Relaxed structures from a DFT study of Hf(CH3)2 adsorbed on Hf/N-terminated HfN(100)

They can include metastable forms and reference structures, such as a clean host or a free molecule. Learned potentials proposed many of the starting structures, and made any amorphous part.

A slab (C2H6Hf41N40), relaxed in rev-vdW-DF2 with the first 40 atoms held:
89
Lattice="10.1277 0 0 0 10.1277 0 0 0 25" pbc="T T F"
N 0.01 0 6
Hf 5.074 0 6
N 3.048 1.013 6
Hf 8.112 1.013 6
Hf 1.023 2.026 6
N 6.087 2.026 6
Hf 4.061 3.038 6
N 9.125 3.038 6
N 2.035 4.051 6
Hf 7.099 4.051 6
Hf 0.01 5.064 6
N 5.074 5.064 6
Hf 3.048 6.077 6
N 8.112 6.077 6
N 1.023 7.089 6
Hf 6.087 7.089 6
N 4.061 8.102 6
Hf 9.125 8.102 6
Hf 2.035 9.115 6
N 7.099 9.115 6
Hf 0.01 0 8.265
N 5.074 0 8.265
Hf 3.048 1.013 8.265
N 8.112 1.013 8.265
N 1.023 2.026 8.265
Hf 6.087 2.026 8.265
N 4.061 3.038 8.265
Hf 9.125 3.038 8.265
Hf 2.035 4.051 8.265
N 7.099 4.051 8.265
N 0.01 5.064 8.265
Hf 5.074 5.064 8.265
N 3.048 6.077 8.265
Hf 8.112 6.077 8.265
Hf 1.023 7.089 8.265
N 6.087 7.089 8.265
Hf 4.061 8.102 8.265
N 9.125 8.102 8.265
N 2.035 9.115 8.265
Hf 7.099 9.115 8.265
Hf 5.074 0 10.517
Hf 8.118 1.021 10.516
Hf 1.021 2.053 10.527
Hf 4.041 3.047 10.53
N 2.034 4.055 10.549
Hf 7.125 4.062 10.525
Hf 3.023 6.066 10.526
N 8.114 6.073 10.549
Hf 6.107 7.081 10.53
Hf 9.127 8.074 10.527
Hf 2.029 9.107 10.516
N 0.01 0 10.563
N 3.044 1.011 10.556
N 6.085 2.033 10.559
N 9.128 3.039 10.565
Hf 0.01 5.064 10.622
N 5.074 5.064 10.555
N 1.02 7.089 10.565
N 4.063 8.095 10.559
N 7.104 9.117 10.556
Hf 0.01 0 12.704
Hf 3.05 1.002 12.701
Hf 6.072 2.019 12.705
Hf 5.074 5.064 12.694
Hf 4.076 8.108 12.705
Hf 7.098 9.126 12.701
N 5.074 0 12.842
N 1.03 1.995 12.806
N 4.082 3.028 12.841
Hf 9.095 2.983 12.8
Hf 2.077 4.028 12.826
N 7.071 4.036 12.802
N 0.01 5.064 12.805
N 3.077 6.091 12.803
Hf 8.07 6.099 12.826
Hf 1.053 7.145 12.8
N 6.066 7.099 12.841
N 9.117 8.133 12.806
N 8.104 1.001 12.853
N 2.043 9.126 12.853
Hf 0.01 5.064 14.863
C 1.987 4.073 15.326
C 8.159 6.051 15.326
H 2.969 3.579 15.357
H 7.175 6.542 15.36
H 1.3 3.401 15.912
H 2.114 5.022 15.916
H 8.036 5.1 15.915
H 8.844 6.724 15.914

A slab (C2H6Hf41N40), relaxed in rev-vdW-DF2 with the first 40 atoms held:
89
Lattice="10.1277 0 0 0 10.1277 0 0 0 25" pbc="T T F"
N 0.01 0 6
Hf 5.074 0 6
N 3.048 1.013 6
Hf 8.112 1.013 6
Hf 1.023 2.026 6
N 6.087 2.026 6
Hf 4.061 3.038 6
N 9.125 3.038 6
N 2.035 4.051 6
Hf 7.099 4.051 6
Hf 0.01 5.064 6
N 5.074 5.064 6
Hf 3.048 6.077 6
N 8.112 6.077 6
N 1.023 7.089 6
Hf 6.087 7.089 6
N 4.061 8.102 6
Hf 9.125 8.102 6
Hf 2.035 9.115 6
N 7.099 9.115 6
Hf 0.01 0 8.265
N 5.074 0 8.265
Hf 3.048 1.013 8.265
N 8.112 1.013 8.265
N 1.023 2.026 8.265
Hf 6.087 2.026 8.265
N 4.061 3.038 8.265
Hf 9.125 3.038 8.265
Hf 2.035 4.051 8.265
N 7.099 4.051 8.265
N 0.01 5.064 8.265
Hf 5.074 5.064 8.265
N 3.048 6.077 8.265
Hf 8.112 6.077 8.265
Hf 1.023 7.089 8.265
N 6.087 7.089 8.265
Hf 4.061 8.102 8.265
N 9.125 8.102 8.265
N 2.035 9.115 8.265
Hf 7.099 9.115 8.265
Hf 8.084 1.011 10.527
Hf 1.031 2.019 10.516
N 6.083 2.024 10.549
Hf 4.072 3.013 10.526
Hf 7.091 4.031 10.53
Hf 0.01 5.064 10.517
Hf 3.057 6.097 10.53
Hf 6.076 7.115 10.526
N 4.065 8.104 10.549
Hf 9.117 8.108 10.516
Hf 2.063 9.117 10.527
N 0.01 0 10.563
Hf 5.074 0 10.622
N 3.049 1.01 10.565
N 9.127 3.034 10.556
N 2.043 4.053 10.559
N 5.074 5.064 10.555
N 8.105 6.075 10.559
N 1.021 7.093 10.556
N 7.099 9.118 10.565
Hf 0.01 0 12.705
Hf 9.136 3.04 12.701
Hf 2.029 4.066 12.705
Hf 5.074 5.064 12.694
Hf 8.118 6.062 12.705
Hf 1.012 7.088 12.701
N 5.074 0 12.806
Hf 2.992 1.043 12.8
N 8.143 1.02 12.807
Hf 6.109 2.067 12.826
N 4.046 3.067 12.803
N 7.11 4.072 12.841
N 0.01 5.064 12.842
N 3.038 6.056 12.841
N 6.101 7.061 12.803
Hf 4.038 8.06 12.826
N 2.005 9.107 12.806
Hf 7.155 9.085 12.8
N 1.011 2.033 12.853
N 9.136 8.094 12.853
Hf 5.073 0 14.864
C 6.058 1.981 15.326
H 6.546 2.966 15.35
C 4.089 8.147 15.325
H 3.602 7.161 15.359
H 6.731 1.303 15.921
H 5.106 2.109 15.913
H 5.044 8.025 15.909
H 3.417 8.828 15.917
